Relaxed structures from a DFT study of anatase TiO2 with 1 Ba for Ti and 2 interstitial H in 8 formula units; lowest arrangement found, stress-free

They can include metastable forms, forms that only their symmetry keeps from distorting, and reference structures, such as a clean host or a free molecule. Many lattices were held, and may come from another functional. Learned potentials proposed many of the starting structures, and made any amorphous part.

A crystal, started in the anatase structure (1 Ba, 2 H, 16 O and 7 Ti atoms), loosely relaxed in PBEsol with the lattice free:
26
Lattice="3.7485 3.7949 0.05 3.7472 -3.7941 -0.0421 -0.0168 -0.1185 -10.7989" pbc="T T T"
Ti 0.006 -0.13 -10.506
Ti 3.703 -0.131 -10.461
O 5.594 0.523 -10.383
H 5.594 1.507 -10.441
O 3.997 -1.94 -10.116
O 3.443 1.858 -10.071
O 0.028 -0.092 -8.534
O 3.66 -0.097 -8.481
Ti 3.729 -2.009 -8.128
Ti 3.684 1.838 -8.089
O 5.591 -1.995 -7.706
O 5.588 1.794 -7.71
O 3.704 -2.324 -6.121
O 3.703 2.114 -6.063
O 5.077 -0.113 -5.834
Ti 5.571 -1.853 -5.73
Ti 5.568 1.634 -5.73
H 3.259 -0.117 -5.542
O 2.271 -0.118 -5.386
O 5.61 -1.597 -3.77
O 5.609 1.324 -3.766
Ba 1.875 -0.164 -2.73
Ti 5.608 -0.132 -2.678
O 4.147 -0.112 -1.603
O 7.084 -0.107 -1.614
O 1.867 -0.179 -0.057

A crystal, started in the anatase structure (BaTi7H2O16), loosely relaxed in PBEsol with the lattice free:
{"group": "P2", "cell": {"a": 5.348, "b": 5.345, "c": 10.784, "beta": 90.34}, "sites": [["Ba", "1c", 0.5, 0.7532, 0], ["H", "2e", 0.3138, 0.9345, 0.7376], ["O", "2e", 0.0382, 0.7039, 0.3145], ["O", "2e", 0.0649, 0.1825, 0.7081], ["O", "2e", 0.1924, 0.0541, 0.101], ["O", "2e", 0.1954, 0.4419, 0.9011], ["O", "2e", 0.2528, 0.9947, 0.4671], ["O", "2e", 0.2537, 0.5011, 0.538], ["O", "2e", 0.444, 0.8043, 0.7524], ["O", "2e", 0.4578, 0.2848, 0.3146], ["Ti", "1a", 0, 0.2475, 0], ["Ti", "1b", 0, 0.7375, 0.5], ["Ti", "1d", 0.5, 0.2509, 0.5], ["Ti", "2e", 0.2274, 0.0124, 0.2842], ["Ti", "2e", 0.2346, 0.4744, 0.7198]]}

A crystal, started in the anatase structure (BaTi7H2O16), loosely relaxed in PBEsol with the lattice free:
{"group": "P2", "cell": {"a": 5.316, "b": 5.313, "c": 10.826, "beta": 91.79}, "sites": [["Ba", "1b", 0, 0.9591, 0.5], ["H", "2e", 0.2743, 0.708, 0.7792], ["O", "2e", 0.0181, 0.9619, 0.7456], ["O", "2e", 0.0542, 0.4602, 0.1849], ["O", "2e", 0.2432, 0.2412, 0.9593], ["O", "2e", 0.2479, 0.7499, 0.0361], ["O", "2e", 0.3036, 0.2778, 0.5986], ["O", "2e", 0.3072, 0.6661, 0.3982], ["O", "2e", 0.4058, 0.5767, 0.7867], ["O", "2e", 0.4757, 0.0396, 0.1852], ["Ti", "1a", 0, 0.4906, 0], ["Ti", "1c", 0.5, 0.0036, 0], ["Ti", "1d", 0.5, 0.4691, 0.5], ["Ti", "2e", 0.2408, 0.2357, 0.776], ["Ti", "2e", 0.2548, 0.7408, 0.2198]]}

A crystal, started in the anatase structure (1 Ba, 2 H, 16 O and 7 Ti atoms), loosely relaxed in PBEsol with the lattice free:
26
Lattice="3.8232 3.8229 -0.0022 3.8316 -3.8319 -0.0662 0.0761 -0.0898 -10.6012" pbc="T T T"
O 3.897 -2.07 -10.643
O 3.826 0.263 -9.075
O 3.823 3.212 -9.091
Ba 3.761 -2.119 -8.045
Ti 3.794 1.747 -8.013
O 2.311 1.782 -6.95
O 5.261 1.778 -6.938
O 3.811 -1.975 -5.447
Ti 5.658 -1.992 -5.127
Ti 5.767 1.839 -5.057
O 3.812 2.135 -4.816
O 2.011 -0.012 -4.676
O 5.647 -0.013 -4.709
H 3.821 2.547 -3.921
O 5.707 -1.951 -3.131
O 5.732 1.872 -3.037
Ti 1.993 0.031 -2.711
Ti 5.755 -0.038 -2.745
O 3.843 -0.088 -2.359
O 3.834 3.772 -2.39
H 4.496 1.86 -1.511
O 5.781 -0.143 -0.782
O 1.951 0.049 -0.746
O 4.093 1.851 -0.613
Ti 3.804 -0.134 -0.362
Ti 7.634 -0.024 -0.436

A crystal, started in the anatase structure (1 Ba, 2 H, 16 O and 7 Ti atoms), relaxed in PBEsol with the lattice free:
26
Lattice="3.8073 3.7989 -0.0575 3.8076 -3.7995 -0.066 0.1232 -0.0125 -10.6843" pbc="T T T"
Ti 7.558 -0.027 -10.596
Ti 3.882 -0.023 -10.498
O 1.918 0.047 -10.162
O 3.799 -1.91 -10.111
O 3.856 1.89 -10.109
H 1.931 0.134 -9.183
O 7.56 -0.015 -8.59
O 3.916 -0.015 -8.477
Ti 3.839 -1.919 -8.162
Ti 3.857 1.923 -8.154
O 5.753 1.913 -7.787
O 1.945 1.838 -7.739
O 3.901 -2.158 -6.153
O 3.901 2.115 -6.147
H 3.516 -0.024 -5.876
Ti 5.719 -1.907 -5.823
O 2.534 -0.025 -5.817
Ti 5.72 1.846 -5.807
O 5.6 -0.026 -5.484
O 1.79 -1.51 -3.816
O 1.785 1.45 -3.819
Ti 1.76 -0.027 -2.764
Ba 5.525 -0.035 -2.831
O 0.297 -0.023 -1.665
O 3.218 -0.02 -1.672
O 5.592 -0.014 -0.245

A crystal, started in the anatase structure (1 Ba, 2 H, 16 O and 7 Ti atoms), relaxed in r2SCAN+rVV10 with the lattice free:
26
Lattice="3.8078 3.7996 -0.0848 3.8081 -3.8 -0.0869 0.1906 -0.0035 -10.7008" pbc="T T T"
Ti 7.607 -0.009 -10.671
Ti 3.935 -0.008 -10.522
O 1.967 0 -10.171
O 3.877 -1.909 -10.149
O 3.883 1.895 -10.149
H 1.979 0.013 -9.202
O 7.6 -0.008 -8.653
O 3.988 -0.008 -8.508
Ti 3.903 -1.933 -8.193
Ti 3.905 1.923 -8.192
O 2.006 -1.858 -7.754
O 2.006 1.841 -7.755
O 3.971 -2.148 -6.19
O 3.971 2.131 -6.188
Ti 5.798 -1.885 -5.859
H 3.572 -0.009 -5.944
Ti 5.798 1.866 -5.856
O 2.611 -0.009 -5.827
O 5.677 -0.009 -5.536
O 1.827 -1.485 -3.839
O 1.826 1.466 -3.841
Ba 5.457 -0.011 -2.877
Ti 1.741 -0.009 -2.781
O 0.268 -0.007 -1.683
O 3.178 -0.006 -1.672
O 5.573 -0.005 -0.276

A crystal, started in the anatase structure (BaTi7H2O16), relaxed in r2SCAN+rVV10 with the lattice free:
{"group": "Cm", "cell": {"a": 7.608, "b": 7.594, "c": 10.659, "beta": 94.69}, "sites": [["Ba", "2a", 0.1729, 0.5, 0.7357], ["H", "2a", 0.2347, 0, 0.1463], ["H", "2a", 0.4598, 0, 0.4332], ["O", "2a", 0.0104, 0.5, 0.2152], ["O", "2a", 0.0116, 0, 0.8374], ["O", "2a", 0.221, 0.5, 0.9821], ["O", "2a", 0.2276, 0, 0.0551], ["O", "2a", 0.2583, 0.5, 0.4977], ["O", "2a", 0.3532, 0, 0.4766], ["O", "2a", 0.393, 0, 0.8539], ["O", "2a", 0.4715, 0.5, 0.2064], ["O", "4b", 0.0196, 0.2215, 0.4293], ["O", "4b", 0.2302, 0.1947, 0.6455], ["O", "4b", 0.2509, 0.2347, 0.2818], ["O", "4b", 0.4804, 0.2508, 0.0583], ["Ti", "2a", 0.2034, 0, 0.742], ["Ti", "2a", 0.4652, 0.5, 0.0137], ["Ti", "2a", 0.4853, 0, 0.0266], ["Ti", "4b", 0.2651, 0.2535, 0.4681], ["Ti", "4b", 0.4965, 0.2559, 0.2427]]}

A crystal, started in the anatase structure (1 Ba, 2 H, 16 O and 7 Ti atoms), relaxed in LDA with the lattice free:
26
Lattice="3.7619 3.758 -0.0729 3.7646 -3.7613 -0.101 0.194 -0.0401 -10.5985" pbc="T T T"
Ti 7.521 -0.059 -10.572
Ti 3.881 -0.05 -10.426
O 3.751 -1.906 -10.06
O 1.941 0.136 -10.08
O 3.914 1.857 -10.052
H 1.955 0.416 -9.13
O 7.476 -0.037 -8.579
O 3.969 -0.038 -8.43
Ti 3.831 -1.908 -8.123
Ti 3.88 1.903 -8.103
O 1.984 -1.846 -7.668
O 1.984 1.715 -7.705
O 3.922 -2.208 -6.147
O 3.918 2.087 -6.122
H 3.655 -0.069 -5.814
Ti 5.749 1.789 -5.778
O 2.668 -0.07 -5.722
Ti 1.985 1.803 -5.724
O 5.578 -0.073 -5.501
O 1.784 -1.556 -3.805
O 1.769 1.39 -3.821
Ba 5.39 -0.1 -2.855
Ti 1.706 -0.073 -2.765
O 0.253 -0.049 -1.675
O 3.134 -0.045 -1.67
O 5.498 -0.03 -0.299
